Relaxed crystal structures

YScSiO5 (C2/c), relaxed in r2SCAN:
{"group": "C2/c", "cell": {"a": 14.05, "b": 6.577, "c": 10.164, "beta": 122.16}, "sites": [["Y", "8f", 0.0375, 0.2433, 0.4665], ["Sc", "8f", 0.1396, 0.1234, 0.8393], ["Si", "8f", 0.1859, 0.4108, 0.3077], ["O", "8f", 0.0198, 0.0994, 0.892], ["O", "8f", 0.0878, 0.4962, 0.1405], ["O", "8f", 0.1279, 0.2045, 0.3282], ["O", "8f", 0.2, 0.1396, 0.6875], ["O", "8f", 0.2063, 0.4229, 0.939]]}

Sc3Ga5O12 (Pm), relaxed in r2SCAN:
{"group": "Pm", "cell": {"a": 12.652, "b": 3.138, "c": 5.919, "beta": 102.74}, "sites": [["Ga", "1a", 0.0905, 0, 0.7946], ["Ga", "1a", 0.9061, 0, 0.2105], ["Ga", "1b", 0.5761, 0.5, 0.7775], ["Ga", "1b", 0.4002, 0.5, 0.197], ["Ga", "1a", 0.3392, 0, 0.6853], ["Sc", "1a", 0.6473, 0, 0.301], ["Sc", "1b", 0.8387, 0.5, 0.6879], ["Sc", "1b", 0.1549, 0.5, 0.3164], ["O", "1a", 0.1602, 0, 0.0999], ["O", "1a", 0.8374, 0, 0.9052], ["O", "1b", 0.6491, 0.5, 0.082], ["O", "1b", 0.3359, 0.5, 0.8843], ["O", "1a", 0.1754, 0, 0.5755], ["O", "1a", 0.822, 0, 0.4297], ["O", "1b", 0.6633, 0.5, 0.562], ["O", "1b", 0.3268, 0.5, 0.439], ["O", "1a", 0.4799, 0, 0.2403], ["O", "1a", 0.4961, 0, 0.7317], ["O", "1b", 0.9864, 0.5, 0.2577], ["O", "1b", 0.0095, 0.5, 0.7479]]}
